Relaxed surfaces of Ce2Zr2O7 (Fd-3m)

Miller indices refer to the conventional cell with roughly a = 10.7 Å. A slab's termination, or an adsorbate's site, needn't be the most stable one. Unless it was free, the lattice is the bulk crystal's, which may come from another functional.

A (111) slab (8 Ce, 28 O and 8 Zr atoms, net moment 1.1 μB), relaxed in r2SCAN with the first 18 atoms held:
44
Lattice="7.5966 0 0 -3.7983 6.584 0 0 0 26.4442" pbc="T T F"
O 2.215 0.911 11.413
O 5.382 0.911 11.413
O 0 4.758 11.419
Ce 0 2.191 11.931
Zr 3.798 2.191 11.931
Zr -1.899 5.483 11.931
Zr 1.899 5.483 11.931
O 2.215 3.471 12.449
O 5.382 3.471 12.449
O 3.798 6.209 12.444
O 3.798 1.821 13.995
O -1.584 5.668 14
O 1.584 5.668 14
O 0 2.194 14.258
Ce 0 0 15.034
Zr 3.798 0 15.034
Ce -1.899 3.292 15.034
Ce 1.899 3.292 15.034
O 2.024 3.357 8.037
O 5.573 3.357 8.037
O 3.798 6.447 8.038
O 0 6.576 8.317
Zr 3.798 4.385 8.697
Ce 1.891 1.101 8.872
Ce 5.706 1.101 8.872
Ce 0 4.382 8.881
O 0 2.197 9.742
O 3.798 2.617 9.938
O -2.266 5.27 9.936
O 2.266 5.27 9.936
O 3.798 4.392 15.921
O 2.204 0.915 16.095
O 5.393 0.915 16.095
O 0 4.748 16.095
O 0 0.302 17.615
O -1.635 3.138 17.6
O 1.635 3.138 17.6
Zr 1.921 1.083 18.068
Zr 5.676 1.083 18.068
Zr 0 4.415 18.065
Ce 3.798 4.389 18.212
O 3.798 1.765 18.645
O -1.527 5.7 18.644
O 1.527 5.7 18.644

A (211) slab (20 Ce, 70 O and 20 Zr atoms, net moment 16 μB), relaxed in r2SCAN:
110
Lattice="7.601 0 0 -0.0178 18.615 0 0 0 26.5469" pbc="T T F"
O 0.639 0.858 7.69
O 3.576 0.003 7.795
Zr 7.462 2.584 7.941
O 3.587 14.544 7.988
Ce 4.06 12.578 8.143
O 5.791 2.121 8.696
O 5.652 7.077 8.935
O 2.24 11.541 8.936
O 1.647 16.27 8.873
Zr 1.926 18.321 8.88
Ce 5.396 18.331 8.902
O 1.857 7.084 9.103
Zr 5.611 9.105 9.169
Ce 1.853 9.349 9.266
O 0.421 3.791 9.434
O 5.53 11.174 9.399
O 5.638 16.001 9.378
Zr 3.533 15.497 9.811
O 3.573 3.869 9.873
O 7.549 17.839 9.956
Ce 3.727 6.19 10.062
Ce 7.593 6.247 10.067
O 7.337 8.904 10.133
Zr -0.01 15.688 10.072
O 3.527 17.609 10.149
O 3.941 8.843 10.168
O 4.083 13.438 10.268
O 7.171 13.592 10.288
O 1.905 1.103 10.466
Zr 1.945 3.115 10.841
Ce 5.506 3.056 10.916
Ce 1.701 12.533 11.008
O 1.847 14.816 10.958
O 5.554 0.772 11.133
Zr 5.701 12.435 11.123
O 5.706 5.356 11.169
O 1.761 5.132 11.487
O 1.834 9.772 11.565
O 7.253 11.354 12.038
O 4.064 15.906 11.996
O 7.319 16.12 12.032
Ce 7.524 0.01 12.09
O 4.101 11.34 12.067
O 0.273 2.617 12.194
O 3.407 2.589 12.273
O 3.439 7.223 12.342
Zr 3.741 9.364 12.321
Ce 3.773 18.55 12.253
O 0.252 7.253 12.353
Zr 7.562 9.339 12.402
O 5.64 8.796 12.885
O 5.637 13.408 12.976
O 1.811 17.879 13.246
Zr 1.857 6.199 13.275
Ce 5.655 6.199 13.276
O 1.814 13.135 13.302
Ce 1.902 15.507 13.274
Zr 5.569 15.507 13.274
O 5.635 17.607 13.572
O 5.652 3.604 13.666
Zr 7.572 3.059 14.149
Zr 3.753 3.035 14.227
O 0.266 5.14 14.205
O 3.453 5.182 14.198
O 3.398 9.813 14.276
Ce 3.776 12.465 14.296
O 0.264 9.779 14.357
O 7.269 1.042 14.512
O 4.118 1.061 14.48
Ce 7.51 12.39 14.458
O 7.32 14.894 14.516
O 4.064 15.108 14.553
O 1.847 2.627 14.984
O 1.762 7.267 15.061
O 5.713 7.044 15.382
O 5.541 11.628 15.414
Zr 5.699 18.578 15.426
Ce 1.698 18.48 15.54
Ce 5.502 9.344 15.628
O 1.847 16.198 15.591
Zr 1.942 9.284 15.708
O 1.895 11.294 16.086
O 7.169 17.421 16.26
O 4.08 17.576 16.28
O 7.347 3.492 16.42
O 3.951 3.559 16.379
O 3.532 13.405 16.4
Ce -0.001 6.153 16.485
Ce 3.734 6.21 16.488
Zr -0.008 15.326 16.477
O 7.555 13.175 16.592
O 3.572 8.532 16.675
Zr 3.535 15.516 16.738
O 5.541 1.226 17.149
O 0.425 8.604 17.122
O 5.641 15.011 17.17
Ce 1.863 3.05 17.283
Zr 5.62 3.294 17.38
O 1.866 5.314 17.446
O 2.253 0.857 17.612
O 5.66 5.322 17.615
Ce 5.402 12.682 17.646
Zr 1.932 12.694 17.67
O 1.651 14.744 17.676
O 5.791 10.277 17.847
Ce 4.056 18.437 18.405
Zr 7.46 9.816 18.608
O 3.591 16.469 18.56
O 3.565 12.394 18.753
O 0.631 11.545 18.865

A (331) slab (20 Ce, 70 O and 20 Zr atoms, net moment 20 μB), relaxed in r2SCAN with the first 44 atoms held:
110
Lattice="7.601 0 0 -3.7961 16.5569 0 0 0 27.8077" pbc="T T F"
O 1.905 1.745 11.591
Zr 0.004 0.872 11.797
Zr 3.805 0.872 11.797
Ce -1.894 9.151 11.797
Zr 1.907 9.151 11.797
O 5.705 0 12.003
O 0.329 7.918 12.419
O 3.492 7.916 12.413
O -1.891 13.942 12.62
O 1.909 13.508 12.722
O -0.316 2.542 13.025
O 4.122 2.543 13.031
Ce 1.907 3.923 13.03
Zr 5.707 3.923 13.03
O -0.309 5.302 13.029
O 4.13 5.304 13.036
Ce 0.009 12.201 13.03
Ce 3.809 12.201 13.03
O -1.891 10.894 13.339
O 1.909 10.46 13.441
O -3.474 16.486 13.648
O -0.312 16.484 13.641
O 5.71 7.846 14.057
Zr 0.009 6.973 14.263
Zr 3.809 6.973 14.263
Zr -1.889 15.251 14.263
Ce 1.911 15.251 14.263
O 1.909 6.1 14.469
O -0.304 14.017 14.879
O 4.134 14.018 14.885
O 5.71 3.486 15.086
O 1.909 3.052 15.188
Ce 0.009 1.745 15.496
Ce 3.809 1.745 15.496
O 0.326 8.644 15.497
O 3.489 8.642 15.491
Ce -1.889 10.023 15.496
Zr 1.911 10.023 15.496
O 0.334 11.404 15.502
O 3.496 11.403 15.495
O 5.71 0.438 15.805
O 1.909 0.003 15.907
O -0.312 6.028 16.107
O 4.127 6.03 16.114
O 1.907 1.253 7.937
O 0.161 7.165 8.12
O 3.656 7.169 8.124
Ce -1.885 8.429 8.064
O 0.442 9.801 8.054
O 3.358 9.808 8.053
Zr 1.908 8.227 8.193
Ce -3.68 16.486 8.394
Ce -0.097 16.487 8.392
O -1.888 14.945 8.519
O 1.911 15.433 8.503
O -0.181 4.224 8.875
O 3.996 4.224 8.871
O 1.903 12.179 9.144
Ce 1.909 3.055 9.302
O -1.897 10.649 9.276
Zr 5.708 3.254 9.361
Zr 0.1 11.249 9.384
Zr 3.709 11.251 9.382
O 4.241 1.707 9.885
O 7.168 1.705 9.884
O 5.712 7.567 10.145
O 1.907 7.867 10.133
Ce 0.005 6.077 10.366
Ce 3.813 6.081 10.362
O -0.302 12.97 10.524
O 4.11 12.983 10.51
Zr -1.89 14.309 10.509
Ce 1.91 14.331 10.483
O -3.439 15.731 10.615
O -0.331 15.723 10.614
O 1.911 4.846 10.87
O 5.706 4.429 10.952
O 0.291 10.344 11.137
O 3.522 10.352 11.14
O 1.916 13.995 16.572
Ce 1.908 4.849 16.831
Zr 5.71 4.904 16.848
Zr 0.015 13.052 16.824
Zr 3.815 13.054 16.822
O -1.885 12.179 17.018
O -0.243 3.556 17.409
O 4.062 3.554 17.408
O 1.913 9.48 17.513
O -1.898 9.239 17.607
O 0.003 0.878 17.755
O 3.816 0.877 17.756
O -3.38 14.801 17.922
O -0.393 14.803 17.919
Ce 1.914 15.934 17.867
Zr -1.887 16.186 17.928
Ce -0.006 7.827 17.959
Ce 3.822 7.82 17.957
O 1.906 6.641 18.152
O 5.711 6.307 18.317
O 0.489 12.02 18.496
O 3.366 12.005 18.498
Zr 0.153 2.409 19.002
Zr 3.666 2.409 19.001
O 1.91 3.55 19.06
Zr 1.907 10.586 19.109
Ce -1.916 10.879 19.102
O 1.909 1.042 19.48
O 5.71 2.274 19.598
O 0.149 9.587 19.623
O 3.674 9.585 19.63

A (110) slab (12 Ce, 42 O and 12 Zr atoms, net moment 8.5 μB), relaxed in r2SCAN with the first 22 atoms held:
66
Lattice="7.601 0 0 0 10.7432 0 0 0 25.4036" pbc="T T F"
O 4.118 4.029 11.597
O 7.281 4.029 11.591
O 0.318 6.715 11.597
O 3.48 6.715 11.591
Ce 1.902 2.686 11.913
Zr 5.703 2.686 11.913
Zr 1.902 8.057 11.913
Ce 5.703 8.057 11.913
O 4.125 1.343 12.235
O 7.288 1.343 12.228
O 0.325 9.4 12.235
O 3.487 9.4 12.228
Zr 0.004 0 13.813
Zr 3.805 0 13.813
O 1.905 0.897 13.813
O 5.705 3.583 13.813
O 1.905 4.029 13.813
Ce 0.004 5.372 13.813
Ce 3.805 5.372 13.813
O 5.705 6.715 13.813
O 1.905 7.161 13.813
O 5.705 9.846 13.813
O 3.935 1.492 7.906
O 7.476 1.479 7.922
O 0.134 9.251 7.906
O 3.676 9.265 7.922
Zr 5.703 2.526 8.24
Ce 1.91 2.804 8.192
Ce 5.71 7.939 8.192
Zr 1.903 8.217 8.24
O 4.285 4.022 8.511
O 7.129 4.021 8.5
O 0.484 6.721 8.511
O 3.329 6.722 8.5
Ce 0.005 0.008 9.734
Ce 3.806 10.735 9.734
Zr 0 5.369 9.912
Zr 3.8 5.374 9.912
O 1.907 1.408 9.979
O 5.704 1.673 10.02
O 1.902 4.396 9.981
O 5.702 6.347 9.981
O 1.903 9.07 10.02
O 5.708 9.336 9.979
O 4.128 1.347 15.41
O 7.282 1.347 15.41
O 0.328 9.397 15.41
O 3.482 9.397 15.41
Ce 1.906 2.526 15.639
Ce 5.706 8.217 15.639
Zr 5.706 2.586 15.844
Zr 1.905 8.158 15.844
O 3.995 3.975 16.203
O 7.415 3.973 16.204
O 0.194 6.768 16.203
O 3.614 6.77 16.204
Ce 0.003 0.001 17.48
O 1.904 1.31 17.509
Zr 0.005 5.371 17.537
Zr 3.805 5.372 17.537
O 5.705 9.433 17.509
Ce 3.803 10.742 17.48
O 5.706 1.641 17.608
O 1.905 9.102 17.608
O 1.905 5.176 18.22
O 5.706 5.567 18.22
